Relaxed structures from a DFT study of the reaction Si3H8(g) + H* → SiH3* + Si2H6(g) (exchange with a surface group; the molecule's Si atom gives one of its own H atoms to the leaving group, and takes the surface's) at a surface Si atom on H-covered Si(001)-2×1, with one P atom just under the site

They can include metastable forms and reference structures, such as a clean host or a free molecule. Learned potentials proposed many of the starting structures, and made any amorphous part.

A slab (H56PSi114, net moment 1 μB), relaxed in r2SCAN+rVV10 with the first 64 atoms held:
171
Lattice="15.3748 0 0 0 15.3748 0 0 0 27.5" pbc="T T F"
H 1.922 0.789 6
H 5.766 0.789 6
H 9.609 0.789 6
H 13.453 0.789 6
H 1.922 3.055 6
H 5.766 3.055 6
H 9.609 3.055 6
H 13.453 3.055 6
H 1.922 4.633 6
H 5.766 4.633 6
H 9.609 4.633 6
H 13.453 4.633 6
H 1.922 6.899 6
H 5.766 6.899 6
H 9.609 6.899 6
H 13.453 6.899 6
H 1.922 8.476 6
H 5.766 8.476 6
H 9.609 8.476 6
H 13.453 8.476 6
H 1.922 10.742 6
H 5.766 10.742 6
H 9.609 10.742 6
H 13.453 10.742 6
H 1.922 12.32 6
H 5.766 12.32 6
H 9.609 12.32 6
H 13.453 12.32 6
H 1.922 14.586 6
H 5.766 14.586 6
H 9.609 14.586 6
H 13.453 14.586 6
Si 1.922 1.922 6.968
Si 5.766 1.922 6.968
Si 9.609 1.922 6.968
Si 13.453 1.922 6.968
Si 1.922 5.766 6.968
Si 5.766 5.766 6.968
Si 9.609 5.766 6.968
Si 13.453 5.766 6.968
Si 1.922 9.609 6.968
Si 5.766 9.609 6.968
Si 9.609 9.609 6.968
Si 13.453 9.609 6.968
Si 1.922 13.453 6.968
Si 5.766 13.453 6.968
Si 9.609 13.453 6.968
Si 13.453 13.453 6.968
Si 0 1.922 8.327
Si 3.844 1.922 8.327
Si 7.687 1.922 8.327
Si 11.531 1.922 8.327
Si 0 5.766 8.327
Si 3.844 5.766 8.327
Si 7.687 5.766 8.327
Si 11.531 5.766 8.327
Si 0 9.609 8.327
Si 3.844 9.609 8.327
Si 7.687 9.609 8.327
Si 11.531 9.609 8.327
Si 0 13.453 8.327
Si 3.844 13.453 8.327
Si 7.687 13.453 8.327
Si 11.531 13.453 8.327
Si 3.872 -0.001 9.682
Si 7.654 -0.001 9.682
Si 11.563 -0.001 9.683
Si 15.337 0 9.685
Si 3.877 3.846 9.684
Si 7.657 3.842 9.674
Si 11.565 3.845 9.682
Si 15.348 3.844 9.683
Si 3.876 7.685 9.685
Si 7.658 7.689 9.675
Si 11.563 7.685 9.685
Si 15.346 7.687 9.684
Si 3.875 11.532 9.683
Si 7.654 11.532 9.683
Si 11.561 11.533 9.683
Si 15.339 11.532 9.684
Si 1.918 -0.002 10.955
Si 1.928 3.842 10.96
Si 9.603 3.818 10.95
Si 1.927 7.689 10.962
Si 9.601 7.711 10.957
Si 1.92 11.533 10.954
Si 9.606 11.544 10.956
Si 9.608 15.363 10.953
Si 5.778 3.829 11.117
Si 13.456 3.836 11.115
Si 5.779 7.704 11.118
Si 13.454 7.692 11.119
Si 5.763 11.538 11.12
Si 13.449 11.537 11.122
Si 5.762 15.365 11.116
Si 13.448 15.373 11.127
Si 9.644 5.762 12.214
Si 1.919 1.919 12.27
Si 9.607 1.904 12.253
Si 1.956 5.764 12.273
Si 1.919 9.614 12.27
Si 9.604 9.628 12.258
Si 1.918 13.453 12.271
Si 9.607 13.455 12.269
Si 5.756 1.909 12.512
Si 13.447 1.923 12.526
Si 5.781 5.767 12.488
Si 13.469 5.76 12.497
Si 5.755 9.619 12.521
Si 13.445 9.615 12.517
Si 5.765 13.453 12.524
Si 13.443 13.454 12.528
P 7.847 5.761 13.645
Si 7.789 1.907 13.728
Si 11.436 5.759 13.739
Si 7.789 9.625 13.741
Si 0.108 1.922 13.765
Si 3.732 1.915 13.76
Si 11.405 1.915 13.754
Si 0.123 5.759 13.752
Si 3.77 5.766 13.798
Si 0.1 9.616 13.756
Si 3.729 9.618 13.768
Si 11.409 9.624 13.75
Si 0.104 13.454 13.763
Si 3.732 13.452 13.762
Si 7.796 13.457 13.757
Si 11.411 13.453 13.767
Si 8.441 7.667 14.828
Si 10.792 3.846 14.934
Si 8.401 3.856 14.853
Si 10.821 7.684 14.922
Si 0.716 -0.001 14.982
Si 8.402 0.007 14.97
Si 10.802 0.002 14.974
Si 0.727 3.843 14.98
Si 3.137 3.833 14.989
Si 0.7 7.689 14.964
Si 3.102 7.697 14.974
Si 0.712 11.533 14.982
Si 3.121 11.536 14.988
Si 8.403 11.534 14.967
Si 10.801 11.532 14.978
Si 3.124 15.371 14.982
H 7.767 4.076 16.184
H 7.858 7.419 16.178
H 5.696 5.999 16.287
H 11.281 7.654 16.342
H 5.838 9.4 16.278
H 7.838 11.545 16.349
H 0.182 0.001 16.377
H 3.661 0.001 16.376
H 7.85 0.017 16.357
H 11.342 0.015 16.366
H 3.665 3.821 16.385
H 0.198 3.854 16.376
H 11.262 3.874 16.351
H 0.177 7.68 16.363
H 3.574 7.713 16.391
H 0.176 11.528 16.375
H 3.656 11.535 16.382
H 11.34 11.52 16.371
Si 5.79 6.535 17.673
Si 5.96 8.881 17.671
H 9.117 9.337 17.656
H 6.99 5.932 18.312
H 4.586 6.092 18.423
H 4.837 9.456 18.462
Si 7.996 9.566 18.607
H 7.978 11.004 18.977
H 8.257 8.767 19.834

A slab (H56PSi114, net moment 1 μB), relaxed in r2SCAN+rVV10 with the first 64 atoms held:
171
Lattice="15.3748 0 0 0 15.3748 0 0 0 27.5" pbc="T T F"
H 1.922 0.789 6
H 5.766 0.789 6
H 9.609 0.789 6
H 13.453 0.789 6
H 1.922 3.055 6
H 5.766 3.055 6
H 9.609 3.055 6
H 13.453 3.055 6
H 1.922 4.633 6
H 5.766 4.633 6
H 9.609 4.633 6
H 13.453 4.633 6
H 1.922 6.899 6
H 5.766 6.899 6
H 9.609 6.899 6
H 13.453 6.899 6
H 1.922 8.476 6
H 5.766 8.476 6
H 9.609 8.476 6
H 13.453 8.476 6
H 1.922 10.742 6
H 5.766 10.742 6
H 9.609 10.742 6
H 13.453 10.742 6
H 1.922 12.32 6
H 5.766 12.32 6
H 9.609 12.32 6
H 13.453 12.32 6
H 1.922 14.586 6
H 5.766 14.586 6
H 9.609 14.586 6
H 13.453 14.586 6
Si 1.922 1.922 6.968
Si 5.766 1.922 6.968
Si 9.609 1.922 6.968
Si 13.453 1.922 6.968
Si 1.922 5.766 6.968
Si 5.766 5.766 6.968
Si 9.609 5.766 6.968
Si 13.453 5.766 6.968
Si 1.922 9.609 6.968
Si 5.766 9.609 6.968
Si 9.609 9.609 6.968
Si 13.453 9.609 6.968
Si 1.922 13.453 6.968
Si 5.766 13.453 6.968
Si 9.609 13.453 6.968
Si 13.453 13.453 6.968
Si 0 1.922 8.327
Si 3.844 1.922 8.327
Si 7.687 1.922 8.327
Si 11.531 1.922 8.327
Si 0 5.766 8.327
Si 3.844 5.766 8.327
Si 7.687 5.766 8.327
Si 11.531 5.766 8.327
Si 0 9.609 8.327
Si 3.844 9.609 8.327
Si 7.687 9.609 8.327
Si 11.531 9.609 8.327
Si 0 13.453 8.327
Si 3.844 13.453 8.327
Si 7.687 13.453 8.327
Si 11.531 13.453 8.327
Si 3.872 -0.001 9.682
Si 11.563 -0.001 9.683
Si 15.337 0 9.685
Si 3.877 3.846 9.684
Si 7.657 3.842 9.674
Si 11.565 3.845 9.682
Si 15.348 3.844 9.683
Si 3.876 7.685 9.685
Si 7.658 7.689 9.675
Si 11.563 7.685 9.684
Si 15.347 7.687 9.684
Si 3.874 11.532 9.682
Si 7.654 11.532 9.683
Si 11.56 11.532 9.683
Si 15.339 11.532 9.684
Si 7.654 15.373 9.682
Si 9.603 3.817 10.949
Si 1.918 -0.001 10.955
Si 1.928 3.842 10.959
Si 1.927 7.689 10.962
Si 9.601 7.712 10.956
Si 1.92 11.533 10.954
Si 9.606 11.544 10.955
Si 9.608 15.363 10.953
Si 5.778 3.828 11.117
Si 13.456 3.836 11.115
Si 5.779 7.704 11.117
Si 13.454 7.692 11.119
Si 5.763 11.539 11.119
Si 13.448 11.537 11.122
Si 5.762 15.365 11.116
Si 13.448 15.373 11.127
Si 9.646 5.761 12.211
Si 1.919 1.919 12.27
Si 9.607 1.903 12.252
Si 1.956 5.764 12.272
Si 1.92 9.614 12.271
Si 9.604 9.628 12.258
Si 1.918 13.453 12.271
Si 9.607 13.454 12.268
Si 5.755 1.909 12.512
Si 13.447 1.922 12.526
Si 5.78 5.767 12.487
Si 13.469 5.76 12.496
Si 5.755 9.62 12.519
Si 13.444 9.614 12.518
Si 5.764 13.453 12.524
Si 13.443 13.454 12.528
P 7.848 5.76 13.641
Si 7.789 1.906 13.727
Si 11.435 5.759 13.738
Si 7.788 9.624 13.74
Si 0.107 1.921 13.764
Si 3.732 1.916 13.761
Si 11.404 1.914 13.753
Si 0.123 5.759 13.752
Si 3.77 5.766 13.798
Si 0.1 9.616 13.756
Si 3.73 9.618 13.768
Si 11.408 9.623 13.751
Si 0.103 13.454 13.762
Si 3.732 13.452 13.762
Si 7.796 13.457 13.756
Si 11.411 13.453 13.767
Si 8.439 7.664 14.825
Si 10.791 3.846 14.933
Si 8.401 3.855 14.85
Si 10.819 7.682 14.922
Si 0.715 -0.001 14.981
Si 8.402 0.006 14.969
Si 10.801 0.001 14.974
Si 0.727 3.843 14.979
Si 3.137 3.834 14.989
Si 0.7 7.688 14.963
Si 3.101 7.697 14.974
Si 0.712 11.533 14.981
Si 3.121 11.536 14.987
Si 8.402 11.534 14.966
Si 10.8 11.531 14.978
Si 3.123 15.371 14.982
H 7.765 4.076 16.18
H 7.853 7.416 16.174
H 11.278 7.651 16.342
H 5.858 9.38 16.268
H 7.838 11.545 16.348
H 0.181 0.001 16.376
H 3.66 0.001 16.376
H 7.851 0.017 16.356
H 11.341 0.015 16.366
H 3.666 3.827 16.386
H 0.192 3.852 16.374
H 11.26 3.875 16.35
H 5.662 5.981 16.371
H 0.174 7.68 16.361
H 3.57 7.707 16.393
H 0.175 11.53 16.375
H 3.655 11.534 16.382
H 11.337 11.519 16.371
H 9.123 9.348 17.637
Si 5.828 6.549 17.736
Si 5.975 8.894 17.673
H 7.065 5.967 18.32
H 4.846 9.489 18.441
H 4.674 6.119 18.567
Si 8.013 9.585 18.599
H 8.005 11.024 18.966
H 8.284 8.787 19.824

A slab (H56PSi114, net moment 1 μB), relaxed in r2SCAN+rVV10 with the first 64 atoms held:
171
Lattice="15.3748 0 0 0 15.3748 0 0 0 27.5" pbc="T T F"
H 1.922 0.789 6
H 5.766 0.789 6
H 9.609 0.789 6
H 13.453 0.789 6
H 1.922 3.055 6
H 5.766 3.055 6
H 9.609 3.055 6
H 13.453 3.055 6
H 1.922 4.633 6
H 5.766 4.633 6
H 9.609 4.633 6
H 13.453 4.633 6
H 1.922 6.899 6
H 5.766 6.899 6
H 9.609 6.899 6
H 13.453 6.899 6
H 1.922 8.476 6
H 5.766 8.476 6
H 9.609 8.476 6
H 13.453 8.476 6
H 1.922 10.742 6
H 5.766 10.742 6
H 9.609 10.742 6
H 13.453 10.742 6
H 1.922 12.32 6
H 5.766 12.32 6
H 9.609 12.32 6
H 13.453 12.32 6
H 1.922 14.586 6
H 5.766 14.586 6
H 9.609 14.586 6
H 13.453 14.586 6
Si 1.922 1.922 6.968
Si 5.766 1.922 6.968
Si 9.609 1.922 6.968
Si 13.453 1.922 6.968
Si 1.922 5.766 6.968
Si 5.766 5.766 6.968
Si 9.609 5.766 6.968
Si 13.453 5.766 6.968
Si 1.922 9.609 6.968
Si 5.766 9.609 6.968
Si 9.609 9.609 6.968
Si 13.453 9.609 6.968
Si 1.922 13.453 6.968
Si 5.766 13.453 6.968
Si 9.609 13.453 6.968
Si 13.453 13.453 6.968
Si 0 1.922 8.327
Si 3.844 1.922 8.327
Si 7.687 1.922 8.327
Si 11.531 1.922 8.327
Si 0 5.766 8.327
Si 3.844 5.766 8.327
Si 7.687 5.766 8.327
Si 11.531 5.766 8.327
Si 0 9.609 8.327
Si 3.844 9.609 8.327
Si 7.687 9.609 8.327
Si 11.531 9.609 8.327
Si 0 13.453 8.327
Si 3.844 13.453 8.327
Si 7.687 13.453 8.327
Si 11.531 13.453 8.327
Si 15.337 -0.001 9.683
Si 3.877 3.847 9.684
Si 7.658 3.843 9.675
Si 11.565 3.847 9.685
Si 15.347 3.845 9.685
Si 3.876 7.683 9.685
Si 7.657 7.688 9.675
Si 11.564 7.684 9.685
Si 15.347 7.686 9.684
Si 3.875 11.533 9.68
Si 7.655 11.533 9.682
Si 11.562 11.533 9.682
Si 15.338 11.532 9.683
Si 3.873 15.373 9.681
Si 7.655 15.373 9.682
Si 11.562 15.373 9.683
Si 1.928 3.845 10.962
Si 9.601 3.822 10.954
Si 1.927 7.686 10.962
Si 9.601 7.709 10.955
Si 1.92 11.535 10.95
Si 9.608 11.545 10.954
Si 1.918 15.371 10.951
Si 9.608 15.362 10.954
Si 5.779 3.83 11.117
Si 13.456 3.841 11.12
Si 5.778 7.701 11.117
Si 13.455 7.69 11.12
Si 5.764 11.542 11.115
Si 13.449 11.536 11.123
Si 5.763 15.364 11.115
Si 13.448 15.371 11.125
Si 9.64 5.765 12.222
Si 1.919 1.916 12.263
Si 9.608 1.904 12.252
Si 1.955 5.765 12.282
Si 1.919 9.615 12.262
Si 9.608 9.628 12.251
Si 1.918 13.452 12.27
Si 9.605 13.453 12.272
Si 5.757 1.908 12.508
Si 13.446 1.921 12.522
Si 5.78 5.766 12.492
Si 13.47 5.764 12.508
Si 5.757 9.622 12.509
Si 13.446 9.612 12.518
Si 5.767 13.452 12.524
Si 13.444 13.453 12.528
Si 7.789 1.906 13.725
P 7.842 5.765 13.657
Si 11.432 5.764 13.748
Si 7.79 9.627 13.725
Si 11.408 9.62 13.75
Si 0.108 1.917 13.754
Si 3.732 1.912 13.751
Si 11.405 1.914 13.753
Si 0.126 5.763 13.77
Si 3.771 5.766 13.807
Si 0.106 9.615 13.75
Si 3.731 9.62 13.752
Si 0.104 13.452 13.764
Si 3.733 13.452 13.759
Si 7.795 13.452 13.765
Si 11.412 13.453 13.767
Si 8.416 7.68 14.844
Si 10.792 3.845 14.935
Si 8.403 3.853 14.852
Si 10.802 7.687 14.93
Si 0.717 0 14.979
Si 8.402 0.008 14.971
Si 10.802 0.002 14.974
Si 0.723 3.831 14.98
Si 3.134 3.823 14.985
Si 0.714 7.7 14.973
Si 3.124 7.708 14.982
Si 0.716 11.529 14.979
Si 3.124 11.534 14.98
Si 8.402 11.524 14.972
Si 10.802 11.529 14.974
Si 3.124 15.372 14.979
H 7.771 4.058 16.187
H 7.804 7.476 16.188
H 11.266 7.663 16.349
H 0.183 0.008 16.373
H 3.662 0.007 16.371
H 7.851 0.023 16.358
H 11.343 0.015 16.366
H 0.183 3.813 16.371
H 3.669 3.789 16.38
H 11.261 3.87 16.353
H 5.673 5.844 16.439
H 0.17 7.72 16.363
H 3.644 7.748 16.381
H 0.184 11.515 16.375
H 3.664 11.526 16.372
H 7.85 11.507 16.359
H 11.344 11.516 16.365
H 1.817 5.73 17.174
Si 5.873 6.197 17.87
H 5.847 7.677 18.002
H 7.214 5.71 18.287
Si 2.076 6.02 18.608
H 1.986 7.49 18.807
H 4.251 3.764 19.091
Si 4.201 5.247 19.2
H 1.019 5.359 19.415
H 4.466 5.611 20.62

A slab (H50PSi112, net moment 1 μB), relaxed in r2SCAN+rVV10 with the first 64 atoms held:
163
Lattice="15.3748 0 0 0 15.3748 0 0 0 27.5" pbc="T T F"
H 1.922 0.789 6
H 5.766 0.789 6
H 9.609 0.789 6
H 13.453 0.789 6
H 1.922 3.055 6
H 5.766 3.055 6
H 9.609 3.055 6
H 13.453 3.055 6
H 1.922 4.633 6
H 5.766 4.633 6
H 9.609 4.633 6
H 13.453 4.633 6
H 1.922 6.899 6
H 5.766 6.899 6
H 9.609 6.899 6
H 13.453 6.899 6
H 1.922 8.476 6
H 5.766 8.476 6
H 9.609 8.476 6
H 13.453 8.476 6
H 1.922 10.742 6
H 5.766 10.742 6
H 9.609 10.742 6
H 13.453 10.742 6
H 1.922 12.32 6
H 5.766 12.32 6
H 9.609 12.32 6
H 13.453 12.32 6
H 1.922 14.586 6
H 5.766 14.586 6
H 9.609 14.586 6
H 13.453 14.586 6
Si 1.922 1.922 6.968
Si 5.766 1.922 6.968
Si 9.609 1.922 6.968
Si 13.453 1.922 6.968
Si 1.922 5.766 6.968
Si 5.766 5.766 6.968
Si 9.609 5.766 6.968
Si 13.453 5.766 6.968
Si 1.922 9.609 6.968
Si 5.766 9.609 6.968
Si 9.609 9.609 6.968
Si 13.453 9.609 6.968
Si 1.922 13.453 6.968
Si 5.766 13.453 6.968
Si 9.609 13.453 6.968
Si 13.453 13.453 6.968
Si 0 1.922 8.327
Si 3.844 1.922 8.327
Si 7.687 1.922 8.327
Si 11.531 1.922 8.327
Si 0 5.766 8.327
Si 3.844 5.766 8.327
Si 7.687 5.766 8.327
Si 11.531 5.766 8.327
Si 0 9.609 8.327
Si 3.844 9.609 8.327
Si 7.687 9.609 8.327
Si 11.531 9.609 8.327
Si 0 13.453 8.327
Si 3.844 13.453 8.327
Si 7.687 13.453 8.327
Si 11.531 13.453 8.327
Si 3.871 -0.001 9.682
Si 11.562 -0.001 9.684
Si 15.336 0 9.685
Si 3.877 3.847 9.681
Si 7.659 3.842 9.674
Si 11.566 3.847 9.683
Si 15.347 3.845 9.685
Si 3.875 7.684 9.684
Si 7.657 7.688 9.674
Si 11.566 7.684 9.684
Si 15.346 7.687 9.685
Si 3.875 11.532 9.681
Si 7.655 11.532 9.683
Si 11.563 11.534 9.683
Si 15.338 11.531 9.685
Si 7.654 15.373 9.683
Si 1.929 3.844 10.961
Si 9.604 3.82 10.951
Si 1.927 7.689 10.959
Si 9.603 7.708 10.951
Si 1.919 11.534 10.954
Si 9.608 11.545 10.954
Si 1.917 15.373 10.955
Si 9.607 15.36 10.955
Si 13.448 -0.001 11.128
Si 5.779 3.827 11.112
Si 13.455 3.842 11.123
Si 5.777 7.701 11.114
Si 13.455 7.69 11.122
Si 5.764 11.542 11.116
Si 13.449 11.535 11.127
Si 5.762 15.362 11.116
Si 9.646 5.763 12.215
Si 9.607 9.625 12.248
Si 1.919 1.919 12.268
Si 9.607 1.904 12.253
Si 1.957 5.767 12.274
Si 1.917 9.613 12.268
Si 1.917 13.452 12.271
Si 9.603 13.452 12.275
Si 5.754 1.907 12.507
Si 13.448 1.924 12.527
Si 5.782 5.763 12.48
Si 13.466 5.766 12.511
Si 5.755 9.621 12.51
Si 13.444 9.609 12.525
Si 5.766 13.451 12.525
Si 13.442 13.454 12.529
P 7.846 5.761 13.638
Si 7.786 1.903 13.724
Si 7.791 9.618 13.721
Si 0.108 1.922 13.764
Si 3.732 1.915 13.757
Si 11.403 1.916 13.756
Si 0.129 5.766 13.761
Si 3.775 5.769 13.793
Si 11.427 5.766 13.755
Si 0.105 9.612 13.76
Si 3.732 9.617 13.758
Si 11.399 9.616 13.754
Si 7.792 13.448 13.769
Si 0.105 13.454 13.762
Si 3.732 13.452 13.759
Si 11.41 13.451 13.768
Si 8.396 3.854 14.843
Si 10.785 3.845 14.938
Si 8.383 7.668 14.869
Si 10.776 7.689 14.937
Si 0.716 0 14.981
Si 8.401 0.006 14.97
Si 10.801 0.002 14.975
Si 0.732 3.844 14.981
Si 3.143 3.835 14.986
Si 0.725 7.691 14.976
Si 3.134 7.7 14.986
Si 0.716 11.532 14.981
Si 3.124 11.534 14.981
Si 8.399 11.514 14.971
Si 10.798 11.526 14.976
Si 3.124 15.372 14.98
H 7.751 4.076 16.171
H 0.185 0.002 16.377
H 3.661 0.001 16.373
H 7.851 0.026 16.358
H 11.342 0.016 16.366
H 3.678 3.826 16.38
H 0.204 3.853 16.378
H 11.249 3.87 16.357
H 0.199 7.682 16.373
H 3.649 7.716 16.386
H 11.246 7.661 16.354
H 0.183 11.529 16.376
H 3.662 11.529 16.374
H 7.842 11.498 16.356
H 11.338 11.511 16.368
H 6.054 6.571 16.692
Si 7.315 7.324 16.927
H 6.992 8.633 17.55
H 8.171 6.542 17.855
